Relaxed crystal structures

CuIn24Si11S36 (P1), relaxed in r2SCAN+rVV10:
{"group": "P1", "cell": {"a": 12.488, "b": 11.892, "c": 14.917, "alpha": 99.04, "beta": 123.31, "gamma": 94.63}, "sites": [["In", "1a", 0.5891, 0.1539, 0.192], ["In", "1a", 0.0562, 0.5009, 0.0751], ["In", "1a", 0.1003, 0.2512, 0.8231], ["In", "1a", 0.6261, 0.3986, 0.5295], ["In", "1a", 0.9318, 0.4465, 0.8082], ["In", "1a", 0.3673, 0.8416, 0.7807], ["In", "1a", 0.371, 0.6108, 0.4549], ["In", "1a", 0.9878, 0.7076, 0.1956], ["In", "1a", 0.3208, 0.7977, 0.5652], ["In", "1a", 0.7268, 0.1869, 0.4494], ["In", "1a", 0.7104, 0.9401, 0.1371], ["In", "1a", 0.3345, 0.0564, 0.8722], ["In", "1a", 0.4825, 0.4677, 0.8688], ["In", "1a", 0.9576, 0.912, 0.8175], ["In", "1a", 0.8571, 0.6069, 0.449], ["In", "1a", 0.4981, 0.7123, 0.211], ["In", "1a", 0.833, 0.8229, 0.5786], ["In", "1a", 0.2467, 0.1711, 0.4886], ["In", "1a", 0.2345, 0.9435, 0.1293], ["In", "1a", 0.8373, 0.049, 0.8983], ["In", "1a", 0.1797, 0.1458, 0.2463], ["In", "1a", 0.5134, 0.4898, 0.0908], ["In", "1a", 0.5652, 0.2497, 0.787], ["In", "1a", 0.1042, 0.3715, 0.523], ["Cu", "1a", 0.3392, 0.236, 0.0807], ["Si", "1a", 0.3562, 0.4213, 0.2598], ["Si", "1a", 0.6975, 0.7578, 0.9255], ["Si", "1a", 0.6531, 0.6115, 0.7281], ["Si", "1a", 0.0474, 0.0656, 0.5899], ["Si", "1a", 0.999, 0.8925, 0.4015], ["Si", "1a", 0.2052, 0.7417, 0.9304], ["Si", "1a", 0.1483, 0.5696, 0.7345], ["Si", "1a", 0.5731, 0.0444, 0.6074], ["Si", "1a", 0.5101, 0.9078, 0.398], ["Si", "1a", 0.8568, 0.4107, 0.2566], ["Si", "1a", 0.8398, 0.2487, 0.0795], ["S", "1a", 0.2089, 0.4419, 0.291], ["S", "1a", 0.4684, 0.2426, 0.0147], ["S", "1a", 0.1731, 0.0739, 0.9291], ["S", "1a", 0.5236, 0.552, 0.3908], ["S", "1a", 0.2898, 0.437, 0.0992], ["S", "1a", 0.3944, 0.25, 0.2594], ["S", "1a", 0.5434, 0.7556, 0.9475], ["S", "1a", 0.7835, 0.6083, 0.6827], ["S", "1a", 0.4788, 0.4879, 0.6099], ["S", "1a", 0.8666, 0.8746, 0.0569], ["S", "1a", 0.6285, 0.7879, 0.7651], ["S", "1a", 0.7305, 0.5835, 0.8926], ["S", "1a", 0.9107, 0.0876, 0.6263], ["S", "1a", 0.1572, 0.8843, 0.3873], ["S", "1a", 0.8313, 0.772, 0.2749], ["S", "1a", 0.2282, 0.1778, 0.7111], ["S", "1a", 0.975, 0.0728, 0.4211], ["S", "1a", 0.0646, 0.8838, 0.5679], ["S", "1a", 0.0563, 0.7643, 0.9544], ["S", "1a", 0.281, 0.5525, 0.6927], ["S", "1a", 0.9688, 0.4564, 0.6171], ["S", "1a", 0.3789, 0.8574, 0.0557], ["S", "1a", 0.1401, 0.7542, 0.7637], ["S", "1a", 0.2187, 0.5599, 0.9019], ["S", "1a", 0.44, 0.029, 0.6515], ["S", "1a", 0.65, 0.9138, 0.3625], ["S", "1a", 0.337, 0.7875, 0.2767], ["S", "1a", 0.739, 0.1703, 0.7316], ["S", "1a", 0.487, 0.0824, 0.446], ["S", "1a", 0.5963, 0.8713, 0.5602], ["S", "1a", 0.7062, 0.4165, 0.2825], ["S", "1a", 0.9922, 0.2382, 0.0562], ["S", "1a", 0.678, 0.1185, 0.9491], ["S", "1a", 0.0211, 0.5349, 0.3879], ["S", "1a", 0.8003, 0.423, 0.0924], ["S", "1a", 0.8912, 0.2348, 0.2399]]}

In24RuSi11S36 (P1), relaxed in r2SCAN+rVV10:
{"group": "P1", "cell": {"a": 12.059, "b": 12.227, "c": 14.224, "alpha": 96.28, "beta": 118.14, "gamma": 101.05}, "sites": [["In", "1a", 0.5891, 0.1539, 0.192], ["In", "1a", 0.1459, 0.5137, 0.1497], ["In", "1a", 0.0425, 0.3059, 0.796], ["In", "1a", 0.6121, 0.4272, 0.5113], ["In", "1a", 0.9494, 0.5111, 0.9002], ["In", "1a", 0.3609, 0.9166, 0.7612], ["In", "1a", 0.3856, 0.6317, 0.4535], ["In", "1a", 1.0032, 0.7406, 0.2076], ["In", "1a", 0.3406, 0.8224, 0.5562], ["In", "1a", 0.7627, 0.2173, 0.4595], ["In", "1a", 0.7222, 0.9869, 0.1143], ["In", "1a", 0.3177, 0.1124, 0.8584], ["In", "1a", 0.4667, 0.47, 0.8465], ["In", "1a", 0.9339, 0.9281, 0.7899], ["In", "1a", 0.8793, 0.6534, 0.439], ["In", "1a", 0.5086, 0.7584, 0.2263], ["In", "1a", 0.7865, 0.774, 0.5624], ["In", "1a", 0.2541, 0.2601, 0.4671], ["In", "1a", 0.2045, 0.9472, 0.118], ["In", "1a", 0.8272, 0.1045, 0.8764], ["In", "1a", 0.1639, 0.1548, 0.2255], ["In", "1a", 0.5229, 0.5883, 0.0714], ["In", "1a", 0.6327, 0.3264, 0.8048], ["In", "1a", 0.1212, 0.4225, 0.526], ["Ru", "1a", 0.482, 0.4446, 0.3053], ["Si", "1a", 0.3371, 0.2836, 0.0631], ["Si", "1a", 0.6885, 0.8082, 0.8963], ["Si", "1a", 0.6624, 0.6263, 0.727], ["Si", "1a", 0.0489, 0.1076, 0.5948], ["Si", "1a", 1.0222, 0.9338, 0.4222], ["Si", "1a", 0.2031, 0.7694, 0.9268], ["Si", "1a", 0.1643, 0.6008, 0.7399], ["Si", "1a", 0.5324, 0.13, 0.5697], ["Si", "1a", 0.4882, 0.9551, 0.3862], ["Si", "1a", 0.8437, 0.4516, 0.2471], ["Si", "1a", 0.8354, 0.2883, 0.0794], ["S", "1a", 0.2985, 0.4378, 0.3232], ["S", "1a", 0.4814, 0.2818, 0.0169], ["S", "1a", 0.1677, 0.1531, 0.9382], ["S", "1a", 0.5563, 0.6455, 0.3905], ["S", "1a", 0.3469, 0.4594, 0.1155], ["S", "1a", 0.396, 0.2457, 0.2186], ["S", "1a", 0.5334, 0.8293, 0.92], ["S", "1a", 0.8021, 0.5946, 0.6872], ["S", "1a", 0.4854, 0.5039, 0.6117], ["S", "1a", 0.8627, 0.9316, 0.0104], ["S", "1a", 0.647, 0.8002, 0.729], ["S", "1a", 0.7121, 0.6349, 0.8964], ["S", "1a", 0.8968, 0.1147, 0.6255], ["S", "1a", 0.1795, 0.9144, 0.4012], ["S", "1a", 0.8496, 0.8111, 0.3031], ["S", "1a", 0.2166, 0.2389, 0.7125], ["S", "1a", 0.9977, 0.1068, 0.4261], ["S", "1a", 0.0745, 0.9378, 0.5906], ["S", "1a", 0.046, 0.7621, 0.9541], ["S", "1a", 0.3061, 0.5953, 0.6963], ["S", "1a", 0.9913, 0.4737, 0.6274], ["S", "1a", 0.3626, 0.9064, 0.0383], ["S", "1a", 0.1434, 0.7747, 0.7564], ["S", "1a", 0.2304, 0.5981, 0.9111], ["S", "1a", 0.4303, 0.1479, 0.6508], ["S", "1a", 0.6414, 0.9634, 0.3545], ["S", "1a", 0.3286, 0.8147, 0.2743], ["S", "1a", 0.7004, 0.2722, 0.6359], ["S", "1a", 0.4383, 0.1152, 0.3952], ["S", "1a", 0.5612, 0.959, 0.5603], ["S", "1a", 0.6915, 0.4859, 0.2718], ["S", "1a", 0.9966, 0.2776, 0.0601], ["S", "1a", 0.671, 0.1598, 0.9559], ["S", "1a", 0.0242, 0.5704, 0.3688], ["S", "1a", 0.8081, 0.4587, 0.0843], ["S", "1a", 0.8706, 0.2815, 0.2428]]}
